Relaxed structures: amorphous SiO2/HfO2 with an oxide layer of 50% B and 50% W

Each slab has the added oxide between SiO2 below and HfO2 above. Learned potentials melted, quenched and relaxed it. DFT then relaxed only its middle, for up to 12 steps.

A slab (B4Hf24O114Si24W4), relaxed in r2SCAN:
170
Lattice="10.5 0 0 0 10.5 0 0 0 30" pbc="T T F"
O 7.487 4.775 5.33
O 4.785 4.361 5.439
O 6.222 2.207 5.602
O 2.153 3.563 5.799
O 9.976 4.324 5.763
O 9.567 6.902 5.795
Si 6.265 3.812 5.888
O 1.538 8.068 6.015
O 0.274 1.742 6.089
Si 8.825 5.439 6.093
O 9.984 9.557 6.184
O 6.051 10.086 6.162
O 8.296 1.01 6.256
Si 0.625 3.317 6.333
Si 3.409 4.463 6.322
O 2.889 5.972 6.344
O 4.306 8.141 6.419
Si 10.488 8.053 6.533
Si 6.728 1.001 6.586
Si 9.77 0.587 6.677
Si 2.859 7.511 6.784
Si 5.507 8.925 7.165
O 6.395 3.799 7.509
O 8.242 5.737 7.579
O 6.797 7.999 7.603
O 0.604 3.731 7.888
O 3.838 4.085 7.856
O 6.477 1.127 8.214
O 0.049 7.833 8.185
O 9.853 0.628 8.284
Si 7.15 6.618 8.396
O 2.609 7.785 8.367
Si 5.287 4.387 8.518
O 4.895 9.647 8.484
O 5.663 5.964 8.584
Si 1.297 8.168 9.164
Si 5.948 0.091 9.313
O 1.492 9.77 9.335
Si 0.255 3.234 9.425
Si 0.39 0.417 9.504
O 1.09 1.857 9.73
O 9.166 2.833 9.652
O 7.302 9.784 9.749
O 7.606 6.95 9.939
O 5.053 3.849 10
O 5.262 0.892 10.506
O 1.243 7.247 10.479
O 0.567 4.269 10.667
O 9.958 10.333 10.672
Si 8.392 10.077 10.924
Si 8.512 2.478 11.11
O 3.098 5.335 11.088
O 7.296 3.507 11.32
Si 4.109 4.081 11.299
Si 7.321 7.547 11.438
O 7.909 1.021 11.46
Si 2.405 6.758 11.502
O 3.384 8.028 11.642
O 3.621 2.545 11.668
O 5.879 8.27 11.665
O 8.373 8.736 11.816
Si 4.709 1.331 11.966
O 9.694 2.675 12.204
Si 0.057 4.047 12.228
O 5.121 4.532 12.494
O 7.47 6.368 12.522
Si 4.564 8.739 12.483
O 4.318 10.368 12.597
Si 6.414 3.578 12.703
O 9.527 5.222 12.685
O 1.681 6.513 12.918
O 5.815 2.07 12.956
B 8.188 5.303 12.961
O 1.245 3.84 13.291
O 7.497 4.307 13.671
O 4.635 8.182 14.009
B 1.487 7.148 14.097
O 2.33 1.871 14.175
B 1.594 3.006 14.309
O 2.179 8.199 14.576
O 0.506 6.589 14.877
O 8.547 7.398 15.444
O 0.279 0.133 15.559
O 1.212 3.226 15.643
W 3.775 8.402 15.714
Hf 2.05 1.153 16.023
O 9.261 4.561 15.975
W 9.745 6.228 16.161
O 5.437 8.839 16.308
O 8.191 10 16.367
O 2.95 9.843 16.464
O 5.516 4.188 16.57
O 3.345 7.012 16.715
O 6.269 6.437 16.773
W 9.631 0.4 16.919
O 3.743 1.903 16.908
Hf 7.267 8.172 16.919
O 9.103 2.112 17.056
O 6.494 1.483 17.207
B 6.202 5.216 17.259
Hf 0.198 3.508 17.438
O 0.668 5.718 17.357
W 5.266 2.608 17.515
O 0.916 1.544 17.643
O 8.792 6.699 17.759
O 9.989 9.795 18.324
O 6.786 4.813 18.451
Hf 2.431 5.965 18.523
O 1.952 3.855 18.593
O 7.446 8.573 18.895
O 4.845 9.442 18.915
O 9.41 4.12 19.061
O 4.29 5.711 19.063
O 2.04 8.04 19.234
O 5.165 2.849 19.291
Hf 8.343 5.86 19.537
Hf 3.091 9.833 19.555
O 2.654 1.213 20.034
O 8.885 1.01 20.104
Hf 9.026 9.509 20.13
Hf 5.484 4.698 20.263
O 1.699 5.729 20.339
O 9.664 7.199 20.261
O 6.53 6.535 20.424
Hf 5.819 8.449 20.413
Hf 2.218 3.059 20.504
Hf 9.026 2.835 20.675
Hf 1.058 7.475 20.904
O 7.483 4.166 20.99
O 0.348 3.437 21.145
O 0.326 9.403 21.117
O 3.798 4.079 21.19
O 3.873 9.096 21.176
O 7.273 9.482 21.201
O 2.056 2.759 22.809
O 5.558 2.755 22.807
O 9.053 2.757 22.806
O 2.06 8.008 22.813
O 5.554 8.007 22.807
O 9.055 8.006 22.809
O 2.056 0.036 23.005
O 5.554 0.035 23.006
O 9.055 0.033 23.003
O 2.057 5.286 23.003
O 5.556 5.284 23.001
O 9.056 5.285 23.004
Hf 0.305 4.173 23.291
Hf 3.806 4.172 23.29
Hf 7.305 4.172 23.29
Hf 0.305 9.423 23.294
Hf 3.805 9.421 23.295
Hf 7.303 9.422 23.291
Hf 2.055 1.509 24.393
Hf 5.555 1.509 24.394
Hf 9.054 1.51 24.391
Hf 2.058 6.757 24.395
Hf 5.556 6.758 24.392
Hf 9.056 6.758 24.395
O 0.305 0.364 24.818
O 3.804 0.362 24.82
O 7.306 0.363 24.816
O 0.302 2.805 24.765
O 3.807 2.804 24.765
O 7.306 2.806 24.768
O 0.307 5.613 24.818
O 3.807 5.611 24.816
O 7.306 5.613 24.815
O 0.305 8.054 24.769
O 3.809 8.053 24.771
O 7.303 8.055 24.766

A slab (B4Hf24O114Si24W4), relaxed in r2SCAN:
170
Lattice="10.5 0 0 0 10.5 0 0 0 30" pbc="T T F"
O 8.751 1.072 5.364
O 0.899 1.515 5.481
O 9.747 3.645 5.572
O 7.981 8.925 5.642
O 6.188 0.344 5.842
O 9.071 6.394 5.848
O 3.649 1.097 5.896
Si 9.928 2.061 5.952
Si 7.746 10.481 6.081
O 7.373 4.471 6.221
Si 8.949 4.845 6.353
Si 2.13 1.106 6.479
Si 8.864 7.868 6.523
O 10.311 8.581 6.602
Si 5.07 1.144 6.694
O 5.533 2.681 6.86
O 1.906 10.106 7.056
Si 6.373 3.944 7.371
O 9.815 1.931 7.581
O 2.064 2.247 7.613
O 8.029 0.079 7.687
O 5.334 5.141 7.712
Si 0.784 9.171 7.739
O 9.45 4.824 7.91
O 8.181 7.773 8.008
O 4.922 0.519 8.194
O 1.421 7.861 8.425
Si 9.256 0.728 8.52
O 7.304 3.575 8.665
O 10.433 10.126 8.751
O 3.167 4.187 8.861
Si 4.35 5.271 8.98
Si 2.384 2.801 9.076
O 3.718 6.763 9.06
Si 8.494 4.567 9.201
O 7.616 5.856 9.601
Si 2.162 7.027 9.583
Si 7.977 7.411 9.571
Si 4.62 0.814 9.739
O 3.347 1.783 9.889
O 8.943 1.34 9.96
O 1.149 3.127 10.039
O 1.276 5.766 10.095
O 9.408 7.651 10.336
O 4.242 9.861 10.274
O 9.453 4.284 10.446
O 4.991 4.958 10.428
O 6.756 8.116 10.417
O 5.865 1.431 10.589
Si 0.551 4.449 10.798
O 2.325 8.054 10.805
Si 3.417 9.059 11.374
Si 9.121 0.839 11.49
O 8.709 9.789 11.544
Si 9.523 8.413 11.758
Si 6.097 7.814 11.894
O 0.166 0.895 12.026
Si 6.447 2.011 11.984
Si 5.449 4.929 11.965
O 6.326 3.589 12.142
O 4.535 8.165 12.11
O 6.325 6.251 12.247
O 7.965 1.62 12.291
O 2.639 10.165 12.285
O 0.705 4.463 12.381
O 0.453 8.812 12.363
Si 1.078 10.253 12.738
O 8.83 7.531 12.909
O 4.252 4.887 13.042
O 5.499 1.292 13.149
O 6.778 8.661 13.102
B 7.859 8.073 13.685
B 4.54 1.087 13.965
O 10 2.57 14.054
W 0.273 4.074 14.301
O 1.12 10.428 14.36
O 2.225 4.187 14.521
Si 3.589 4.972 14.525
O 9.572 5.285 14.517
O 3.621 0.897 14.759
O 3.317 6.544 14.943
O 7.97 8.033 15.034
B 4.156 7.579 15.242
O 7.093 2.899 15.302
O 5.492 7.347 15.291
O 3.671 8.861 15.499
O 4.617 4.256 15.62
W 2.188 9.996 15.82
O 0.451 3.771 16.293
W 7.078 7.107 16.38
W 6.045 3.429 16.509
O 6.843 5.346 16.506
O 1.224 8.796 16.538
O 2.115 0.795 17.044
O 5.295 1.86 16.995
O 9.216 2.293 17.164
B 10.37 3.038 17.216
O 8.645 7.212 17.326
O 6.14 7.912 17.703
O 6.669 3.417 18.399
O 0.462 2.928 18.56
O 3.638 2.853 18.908
O 3.784 0.347 19.013
O 0.172 0.385 19.016
O 7.221 0.592 18.968
Hf 9.033 1.557 18.977
O 0.299 5.574 18.992
O 3.668 5.595 19.003
O 3.588 8.094 18.972
Hf 2.045 1.548 19.106
Hf 5.36 1.716 19.102
O 0.315 8.07 19.059
O 7.185 5.986 19.221
Hf 9.163 6.813 19.198
Hf 5.278 6.879 19.277
Hf 1.964 6.924 19.43
O 8.866 3.136 20.22
O 8.702 8.428 20.321
Hf 0.219 4.186 20.425
Hf 7.142 4.366 20.4
Hf 3.665 4.174 20.468
O 5.611 8.415 20.508
Hf 0.195 9.504 20.481
Hf 3.715 9.497 20.477
Hf 7.194 9.758 20.545
O 5.506 3.101 20.637
O 1.877 3.026 20.66
O 1.963 0.342 20.852
O 5.446 0.417 20.936
O 9.023 5.566 20.94
O 1.97 8.334 20.882
O 8.964 0.381 20.963
O 1.95 5.575 20.966
O 5.375 5.612 20.953
O 0.205 4.462 22.604
O 3.696 4.454 22.601
O 7.198 4.456 22.599
O 0.197 9.711 22.599
O 3.698 9.706 22.596
O 7.202 9.705 22.597
O 0.2 1.739 22.79
O 3.699 1.732 22.793
O 7.201 1.732 22.793
O 0.201 6.987 22.793
O 3.7 6.981 22.795
O 7.201 6.982 22.794
Hf 1.947 0.621 23.079
Hf 5.449 0.619 23.081
Hf 8.951 0.62 23.082
Hf 1.949 5.869 23.087
Hf 5.449 5.868 23.084
Hf 8.952 5.87 23.083
Hf 0.201 3.205 24.185
Hf 3.699 3.204 24.184
Hf 7.2 3.203 24.182
Hf 0.201 8.457 24.183
Hf 3.701 8.455 24.181
Hf 7.202 8.455 24.182
O 1.948 2.055 24.608
O 5.45 2.055 24.607
O 8.952 2.056 24.61
O 1.95 4.498 24.564
O 5.448 4.497 24.557
O 8.947 4.497 24.554
O 1.95 7.309 24.611
O 5.451 7.306 24.608
O 8.952 7.306 24.61
O 1.948 9.749 24.552
O 5.449 9.747 24.553
O 8.948 9.748 24.557

A slab (B4Hf24O114Si24W4), relaxed in r2SCAN:
170
Lattice="10.5 0 0 0 10.5 0 0 0 30" pbc="T T F"
O 8.5 3.417 5.036
O 6.526 1.433 5.554
Si 7.221 2.867 5.955
O 3.839 0.305 6.124
O 5.876 3.805 6.168
Si 9.366 3.855 6.425
Si 5.399 0.698 6.52
O 0.466 3.497 6.645
O 9.153 5.465 6.577
O 6.089 9.77 6.788
O 1.533 9.385 6.975
Si 2.679 0.043 7.271
O 8.234 2.994 7.307
O 3.312 3.668 7.268
O 7.688 7.738 7.366
O 1.906 1.447 7.503
Si 4.943 3.433 7.479
Si 1.785 3.06 7.57
O 5.182 1.82 7.71
Si 8.811 6.591 7.698
O 10.291 7.312 7.89
Si 6.584 8.789 7.955
Si 1.046 8.331 8.154
O 2.461 7.602 8.597
O 5.242 8.067 8.578
O 3.459 9.999 8.617
O 5.672 4.279 8.658
O 8.081 5.749 8.896
O 7.314 9.8 9.004
O 1.367 3.552 9.066
Si 3.756 8.474 9.149
O 0.505 9.265 9.368
Si 6.75 5.113 9.606
O 5.988 6.301 10.402
Si 7.875 10.318 10.425
O 8.814 1.151 10.46
Si 1.435 3.498 10.663
O 3.837 7.783 10.654
O 7.387 4.203 10.788
Si 10.424 8.794 10.793
O 0.089 7.204 10.906
O 2.934 3.075 11.022
O 8.846 9.13 10.983
O 6.612 0.209 11.325
O 0.388 2.436 11.253
O 1.216 4.933 11.361
Si 4.805 6.681 11.44
Si 9.52 1.777 11.784
O 5.161 2.438 11.905
O 0.892 9.503 11.863
O 4.278 5.168 11.957
Si 0.299 6.071 12.025
Si 3.993 3.548 12.134
Si 8.112 4.385 12.216
O 9.345 5.432 12.313
Si 5.645 0.946 12.396
O 8.668 2.906 12.564
O 4.5 10.277 12.604
O 5.294 7.588 12.698
O 9.74 0.642 12.943
Si 0.634 10.334 13.214
O 1.038 6.745 13.318
O 1.714 1.029 13.368
O 7.092 4.927 13.366
Si 4.723 8.909 13.499
O 3.32 3.215 13.625
O 6.38 1.246 13.778
O 3.213 8.388 13.952
O 0.741 9.276 14.441
B 7.44 4.888 14.688
O 5.648 9.303 14.736
W 2.367 2.082 14.791
W 1.763 7.658 14.847
O 7.826 3.666 15.182
O 3.359 0.844 15.4
O 0.466 2.024 15.434
O 2.647 6.083 15.359
O 10.208 4.495 15.481
O 7.359 6.008 15.46
Hf 6.399 0.5 15.585
O 8.355 1.185 15.833
O 0.194 7.109 15.824
W 9.286 2.749 15.902
O 2.583 3.237 16.225
O 5.547 2.001 16.511
Si 10.383 5.701 16.523
B 7.811 6.615 16.605
O 2.44 8.377 16.553
Hf 3.08 4.964 16.978
O 7.226 7.731 17.014
O 8.904 5.959 17.323
O 6.084 9.931 17.36
B 4.956 2.614 17.536
O 4.922 4.037 17.512
O 9.064 3.244 17.556
O 1.1 5.345 17.59
O 4.138 6.609 17.729
B 7.048 8.918 17.802
Si 3.119 7.888 17.923
O 8.361 9.584 17.987
O 4.429 1.907 18.623
O 10.005 1.262 18.875
O 3.739 9.049 18.913
O 2.099 7.276 19.089
O 6.513 8.643 19.137
O 6.92 3.532 19.222
O 3.201 4.407 19.268
Hf 8.691 4.646 19.285
Hf 5.273 10.413 19.32
Hf 5.348 4.975 19.417
O 10.491 9.308 19.447
O 0.044 3.771 19.46
W 9.051 10.414 19.46
O 7.142 0.669 19.573
O 7.167 6.018 19.712
Hf 1.392 5.269 19.825
O 9.963 6.215 19.937
O 1.897 1.404 20.475
Hf 3.451 2.574 20.619
O 4.856 6.59 20.596
Hf 0.157 2.288 20.77
Hf 6.973 2.281 20.828
Hf 6.672 7.661 20.792
Hf 0.1 7.899 20.829
Hf 3.265 7.937 20.798
O 5.068 1.292 20.923
O 8.939 1.079 21.106
O 5.214 3.866 21.128
O 8.6 8.792 21.088
O 8.591 3.758 21.175
O 5.13 9.106 21.193
O 1.722 3.808 21.304
O 1.728 6.549 21.331
O 1.729 9.131 21.319
O 3.433 2.667 22.893
O 6.929 2.67 22.896
O 10.435 2.674 22.892
O 3.434 7.918 22.884
O 6.934 7.922 22.889
O 10.434 7.924 22.893
O 3.433 5.192 23.081
O 6.935 5.197 23.083
O 10.433 5.201 23.09
O 3.435 10.445 23.087
O 6.936 10.45 23.082
O 10.435 10.45 23.079
Hf 1.681 4.082 23.375
Hf 5.184 4.078 23.374
Hf 8.685 4.084 23.377
Hf 1.684 9.332 23.371
Hf 5.186 9.332 23.371
Hf 8.685 9.333 23.371
Hf 3.435 1.415 24.477
Hf 6.935 1.415 24.477
Hf 10.436 1.417 24.473
Hf 3.435 6.666 24.468
Hf 6.935 6.668 24.472
Hf 10.435 6.671 24.478
O 1.681 2.709 24.849
O 8.686 2.709 24.847
O 1.687 7.961 24.844
O 5.184 7.96 24.843
O 8.684 7.963 24.845
O 1.683 0.267 24.9
O 5.187 0.269 24.898
O 8.685 0.267 24.899
O 5.18 2.711 24.853
O 1.686 5.52 24.901
O 5.184 5.519 24.895
O 8.682 5.521 24.906

A slab (B4Hf24O114Si24W4), relaxed in r2SCAN:
170
Lattice="10.5 0 0 0 10.5 0 0 0 30" pbc="T T F"
O 1.021 2.878 5.491
O 8.848 3.365 5.471
O 9.662 0.844 5.622
O 8.934 8.699 5.619
O 3.728 3.622 5.657
O 1.872 5.429 5.678
O 8.555 5.945 5.701
O 5.6 1.878 5.959
Si 10.038 2.383 6.011
O 6.349 4.383 5.953
Si 2.183 3.877 6.087
Si 7.954 4.515 6.217
O 3.03 7.819 6.305
Si 5.149 3.364 6.405
Si 9.135 7.288 6.42
Si 8.817 10.15 6.353
O 4.617 9.996 6.474
O 7.244 10.468 6.47
Si 1.817 6.752 6.633
O 0.26 7.228 6.598
Si 5.798 0.552 6.85
Si 4.233 8.568 7.14
O 5.679 7.827 7.335
O 10.024 2.492 7.639
O 2.139 3.711 7.707
O 8.171 4.303 7.833
O 8.223 7.359 7.779
O 9.385 9.998 7.854
O 4.959 3.397 8.033
O 2.187 6.271 8.145
O 5.723 0.973 8.432
Si 6.803 7.678 8.504
Si 9.48 3.697 8.581
O 0.044 4.913 8.683
Si 1.66 4.864 8.74
O 3.749 8.803 8.654
O 1.15 9.013 8.652
Si 10.202 9.527 9.136
Si 5.421 2.358 9.217
O 6.399 6.386 9.416
O 6.934 8.935 9.551
Si 2.477 9.008 9.594
O 6.761 2.799 10.043
O 10.41 0.275 10.131
O 9.542 3.07 10.052
O 9.372 8.53 10.149
O 2.212 4.603 10.203
O 4.27 2.19 10.365
O 2.5 7.679 10.502
O 2.393 10.371 10.506
Si 7.919 8.787 10.89
Si 6.354 6.31 11.036
Si 1.002 0.279 11.32
O 4.797 6.528 11.48
Si 9.985 2.936 11.597
Si 7.015 3.3 11.585
O 6.896 4.905 11.586
O 7.357 7.437 11.621
Si 3.315 7.076 11.739
Si 1.978 4.561 11.803
O 0.55 1.721 11.958
Si 4.224 2.451 11.977
O 7.91 9.923 12.048
O 0.421 4.186 12.097
O 8.469 2.869 12.23
O 3.186 3.638 12.316
O 5.762 2.707 12.447
O 2.31 6.014 12.427
O 1.014 9.671 12.521
O 3.547 1.238 12.832
O 3.392 8.334 12.767
B 2.936 1.399 14.042
W 2.146 8.975 13.965
Hf 7.599 10.349 14.03
O 5.714 0.183 14.367
O 2.163 0.285 14.486
O 0.892 7.986 14.717
O 8.107 1.665 14.776
O 7.053 8.628 14.936
O 2.88 2.345 14.966
O 3.381 8.658 15.263
B 8.985 2.265 15.591
O 3.742 4.923 15.638
O 9.154 9.77 15.586
O 10.167 1.503 15.876
Hf 5.188 9.584 15.883
B 10.13 0.126 15.993
O 8.885 3.525 16.133
O 8.448 6.21 16.458
O 0.812 10.124 16.521
O 3.895 0.329 16.625
Hf 2.2 1.246 16.594
Hf 7.906 8.136 16.691
O 1.482 6.108 16.784
O 5.736 7.636 16.825
Hf 0.861 8.031 16.894
O 1.722 3.332 17.134
W 2.879 4.969 17.086
Si 8.498 4.733 17.157
O 6.79 10.056 17.226
O 7.065 4.465 17.905
O 9.665 8.236 17.887
O 3.979 6.157 18.148
O 2.196 8.431 18.168
B 7.024 0.419 18.311
O 3.695 3.749 18.373
O 8.283 0.921 18.503
O 0.529 1.593 18.468
O 9.495 4.736 18.48
W 5.543 7.306 18.64
O 2.943 1.415 18.67
O 7.322 7.844 18.806
O 5.964 0.705 19.136
W 1.75 2.857 19.084
O 1.723 4.794 19.311
O 4.668 8.605 19.291
Hf 7.129 4.349 19.871
Hf 9.604 1.095 20.017
O 5.734 5.954 19.976
Hf 9.26 8.255 20.009
O 0.323 9.682 20.039
Hf 4.415 1.305 20.131
Hf 3.921 4.883 20.096
Hf 2.085 8.472 20.104
O 5.498 3.302 20.224
Hf 10.324 5.096 20.244
O 0.442 7.033 20.152
O 0.445 2.993 20.429
O 3.026 2.941 20.643
O 8.386 2.978 20.588
O 8.485 6.218 20.566
O 8.395 9.993 20.644
O 3.036 6.63 20.682
O 3.131 10.156 20.666
O 4.377 1.269 22.276
O 9.624 1.266 22.257
O 4.375 4.768 22.276
O 9.625 4.761 22.261
O 4.378 8.263 22.275
O 9.625 8.267 22.259
O 1.849 1.265 22.464
O 7.096 1.262 22.46
O 1.851 4.762 22.466
O 7.096 4.764 22.454
O 1.852 8.267 22.465
O 7.097 8.262 22.451
Hf 8.214 3.014 22.739
Hf 8.215 6.513 22.738
Hf 8.213 10.013 22.738
Hf 2.967 3.013 22.762
Hf 2.968 6.515 22.759
Hf 2.966 10.016 22.758
Hf 0.373 1.263 23.847
Hf 0.377 4.761 23.849
Hf 0.376 8.264 23.846
Hf 5.632 1.262 23.858
Hf 5.633 4.763 23.855
Hf 5.634 8.261 23.854
O 4.338 3.017 24.235
O 9.582 3.013 24.214
O 4.337 6.515 24.235
O 9.583 6.514 24.213
O 4.337 10.016 24.23
O 9.581 10.019 24.212
O 1.524 3.011 24.283
O 6.78 3.014 24.271
O 1.523 6.513 24.275
O 6.781 6.513 24.27
O 1.522 10.014 24.279
O 6.78 10.007 24.272

A slab (B4Hf24O114Si24W4), relaxed in r2SCAN:
170
Lattice="10.5 0 0 0 10.5 0 0 0 30" pbc="T T F"
O 0.058 4.29 5.338
O 0.013 8.662 5.33
O 9.067 2.102 5.446
O 8.322 10.027 5.409
O 1.52 6.485 5.58
O 8.272 7.332 5.604
O 6.614 1.457 5.727
O 2.605 4.09 5.703
O 2.578 8.879 5.67
O 8.034 4.657 5.8
Si 9.26 3.594 6.007
Si 9.034 8.709 5.979
Si 8.101 0.973 6.082
Si 1.323 4.971 6.077
Si 1.286 8.006 6.058
O 4.821 10.1 6.093
O 4.25 2.17 6.187
O 4.728 7.453 6.224
O 4.949 4.838 6.525
Si 3.943 8.838 6.52
Si 5.319 1.043 6.583
Si 3.852 3.66 6.615
Si 8.076 6.075 6.607
Si 5.199 6.271 7.23
O 6.773 6.34 7.491
O 9.481 3.463 7.624
O 9.126 8.83 7.604
O 8.233 0.871 7.705
O 1.112 4.947 7.705
O 9.29 6.03 7.689
O 1.049 8.034 7.671
O 3.565 8.89 8.099
O 5.707 0.946 8.173
O 3.523 3.583 8.175
Si 10.117 4.784 8.328
Si 10.39 8.672 8.606
O 4.507 6.543 8.677
Si 7.152 0.854 8.924
O 1.491 1.993 8.952
O 0.081 10.249 8.963
Si 4.182 8.003 9.314
Si 2.68 3.058 9.462
O 7.553 9.915 9.597
Si 1.107 0.662 9.754
O 9.933 4.638 9.896
O 5.456 8.731 9.938
O 2.443 10.288 9.916
O 10.33 7.879 9.993
O 7.122 1.879 10.156
O 2.184 4.404 10.272
O 3.549 2.246 10.597
O 3.25 7.994 10.645
Si 6.902 8.84 10.604
O 7.478 7.306 10.72
O 0.688 1.109 11.246
Si 2.745 9.43 11.239
Si 9.462 4.399 11.424
O 8.979 0.623 11.631
Si 7.843 1.751 11.612
Si 0.301 7.904 11.55
Si 1.659 5.007 11.675
O 1.085 6.501 11.711
O 8.555 3.168 11.759
O 8.656 5.656 11.932
B 7.799 6.693 11.921
O 1.381 9.031 11.994
Si 3.566 1.613 12.093
O 7.057 9.424 12.116
O 3.631 10.476 12.13
B 10.229 0.787 12.177
O 0.369 4.141 12.207
O 9.532 8.314 12.424
O 6.926 1.562 12.891
O 2.228 2.142 12.926
O 2.677 4.729 12.911
O 4.712 2.263 12.992
O 7.401 7.182 13.148
Si 8.096 8.671 13.165
O 10.445 0.67 13.493
B 5.905 2.042 13.644
W 1.966 3.454 14.184
O 8.424 9.444 14.51
O 6.054 2.288 14.946
O 0.348 3.25 14.852
O 9.589 7.023 15.027
Hf 9.991 10.445 15.284
O 1.873 10.457 15.285
O 2.953 2.576 15.375
O 2.293 5.045 15.354
O 8.594 1.278 15.916
O 8.722 4.521 15.942
O 4.411 6.755 15.933
O 1.877 7.911 16.1
O 4.441 0.525 16.201
W 2.841 6.366 16.425
W 2.771 0.917 16.47
W 9.295 6.137 16.454
Hf 6.482 1.578 16.744
Hf 9.605 2.804 16.663
O 0.538 1.329 16.794
O 10.417 9.095 16.817
B 1.008 8.395 17.106
O 0.421 5.845 17.264
O 8.15 6.881 17.616
O 6.451 10.305 17.628
O 2.667 2.274 17.937
O 5.288 2.547 17.923
O 7.884 2.801 17.882
O 2.412 10.338 18.057
O 3.01 5.807 18.153
O 1.347 7.969 18.38
O 10.415 3.098 18.543
Hf 0.949 1.407 18.892
O 9.269 0.91 19.246
O 4.211 8.409 19.259
Hf 5.811 9.584 19.26
O 9.35 5.108 19.358
Hf 0.639 6.104 19.379
Hf 4.158 2.371 19.473
O 5.904 6.436 19.457
O 7.484 8.649 19.634
Hf 8.657 3.039 19.685
Hf 7.883 6.475 19.744
Hf 2.432 9.136 19.749
Hf 4.084 6.045 19.91
O 9.863 7.667 19.971
Hf 9.229 9.586 20.067
O 5.446 0.837 20.204
O 0.724 10.242 20.204
O 4.527 4.128 20.263
O 1.764 4.745 20.318
O 2.372 1.643 20.36
O 7.33 4.472 20.58
O 2.138 7.28 20.642
O 7.988 1.97 21.394
O 0.009 2.511 21.524
O 2.967 9.889 21.621
O 10.379 5.808 21.787
O 8.072 6.815 21.801
O 4.655 6.029 21.917
O 8.244 9.646 21.857
O 5.559 9.404 21.999
Hf 1.448 0.853 22.198
Hf 1.162 4.198 22.163
Hf 6.146 4.511 22.184
Hf 6.588 0.749 22.266
O 5.452 2.589 22.339
Hf 1.054 7.46 22.42
O 0.596 9.429 22.535
O 2.475 2.749 22.69
Hf 6.726 7.933 22.946
Hf 9.146 2.434 23.109
O 7.779 3.929 23.23
O 2.09 5.655 23.169
Hf 8.935 5.742 23.326
Hf 3.934 9.569 23.401
O 6.656 6.005 23.632
O 2.638 7.983 23.628
Hf 9.319 9.713 23.567
O 10.467 0.985 23.719
Hf 3.944 6.242 23.732
O 7.968 0.891 23.774
Hf 4.061 2.34 23.772
O 10.242 4.123 23.752
O 10.018 7.402 23.812
O 2.739 0.632 23.931
O 5.252 0.65 23.892
O 4.392 4.29 24.247
O 5.023 7.955 24.165
O 7.785 8.691 24.339
